Relaxed point defects in Cu2ZnSnS4 (I-4)

Each is one defect in a periodic cell, named by the atoms that it adds and removes. Nearby atoms may have rearranged, and its site needn't be the most stable one. Unless it was free, the lattice is the bulk crystal's, which may come from another functional.

One S vacancy (Cu16S31Sn8Zn8), relaxed in r2SCAN:
63
Lattice="-10.8278 0 0 5.4139 5.4139 10.8229 0 21.6556 21.6458" pbc="T T T"
S -6.772 1.309 1.364
Cu -5.448 2.639 2.643
S -6.686 3.992 4.059
S -1.335 3.996 4.102
Cu -2.752 2.716 5.384
Cu -7.812 3.013 5.693
S -3.985 4.111 6.718
S 1.39 4.115 6.706
Cu -8.119 5.408 8.107
Cu -2.707 5.423 8.113
Sn 0.007 8.085 8.147
S 1.389 6.648 9.535
S -4.018 6.69 9.51
Zn -8.125 8.118 10.799
Zn -2.637 8.051 10.842
Cu -0.006 10.808 10.814
S 4.149 6.785 12.094
S -4.086 9.441 12.091
S 1.263 9.406 12.12
Cu -5.7 8.436 13.214
Sn -8.155 10.842 13.497
Sn -2.703 10.86 13.525
S -4.102 12.274 14.924
S 1.295 12.279 14.904
S -6.731 14.787 14.868
Zn 0.006 10.85 16.233
Zn -5.427 10.857 16.202
Cu -8.131 13.538 16.219
Cu -2.673 13.572 16.184
Zn -5.653 15.998 16.452
S 3.98 12.149 17.533
S -1.439 12.151 17.531
S -3.977 14.912 17.544
S 1.424 14.945 17.526
S -1.414 17.535 17.549
Sn 0.016 13.528 18.925
Cu -8.122 16.248 18.937
Cu -2.717 16.245 18.943
Sn -10.806 18.944 18.955
Sn -5.41 18.944 18.968
S -1.392 14.96 20.318
S 4.014 14.954 20.323
S -4.012 17.512 20.349
S 1.424 17.531 20.351
Cu 0.006 16.245 21.63
Zn -2.683 18.957 21.646
Cu -10.774 21.616 21.646
Zn 2.7 19.011 21.713
Cu -5.462 21.634 21.7
S -1.266 17.632 22.949
S 4.152 17.635 22.941
S -4.127 20.252 22.95
S 1.331 20.312 22.998
Cu -5.463 18.999 24.342
Cu 0.054 18.958 24.297
Sn -2.737 21.682 24.34
Sn 2.365 21.955 24.668
S 4.039 20.291 25.672
S -4.127 23.088 25.746
Zn 5.369 21.593 26.991
S -1.448 23.002 28.344
S 4.026 25.796 31.149
S -1.398 25.797 31.152

One Cu vacancy (Cu15S32Sn8Zn8), relaxed in r2SCAN:
63
Lattice="-10.8278 0 0 5.4139 5.4139 10.8229 0 21.6556 21.6458" pbc="T T T"
Cu -0.024 0.017 0.017
S -6.733 3.986 4.097
S -1.294 3.967 4.08
Cu -2.69 2.731 5.388
S -3.984 4.103 6.714
S 1.432 4.106 6.708
Cu -2.71 5.418 8.115
Cu 2.703 5.411 8.113
Sn -5.414 8.121 8.129
S -4.014 6.689 9.521
S 1.392 6.689 9.512
Cu -5.39 10.811 10.84
Cu 0.001 10.83 10.826
Zn 2.724 8.09 10.855
Zn -2.724 8.152 10.855
S -1.281 6.802 12.133
S 4.153 6.827 12.147
S -4.153 9.415 12.147
S 1.281 9.44 12.133
Cu 0 8.121 13.526
Sn -2.736 10.799 13.492
Sn 2.736 10.798 13.559
S -4.095 12.254 14.919
S 1.311 12.259 14.915
S -6.733 14.816 14.919
S -1.311 14.81 14.915
Zn -0.002 10.829 16.219
Zn 5.384 10.809 16.197
Cu -8.123 13.536 16.225
Cu -2.705 13.534 16.225
S -1.43 12.14 17.543
S 3.982 12.142 17.538
S -3.982 14.927 17.538
S 1.43 14.929 17.543
Sn -5.414 13.535 18.937
Cu -8.117 16.245 18.936
Cu -2.704 16.238 18.938
S -1.4 14.966 20.344
S 4.022 14.967 20.335
S -4.019 17.519 20.331
S 1.395 17.519 20.337
Cu -5.415 21.654 21.649
Zn -2.708 18.947 21.655
Zn 2.708 18.951 21.655
S -1.279 17.63 22.955
S 4.138 17.637 22.959
S -4.138 20.26 22.959
S 1.279 20.267 22.955
Cu -5.414 18.949 24.349
Sn -2.678 21.685 24.315
Cu 0 18.949 24.35
Sn 2.678 21.685 24.382
S -4.095 23.083 25.743
S 1.294 23.102 25.726
Zn -5.412 21.654 27.042
Zn 0.03 21.674 27.02
Cu 2.69 24.338 27.034
S -1.432 22.963 28.354
S 3.984 22.967 28.36
Sn 0 24.363 29.746
Sn -5.414 24.363 29.76
S -1.395 25.793 31.154
S 4.019 25.793 31.16
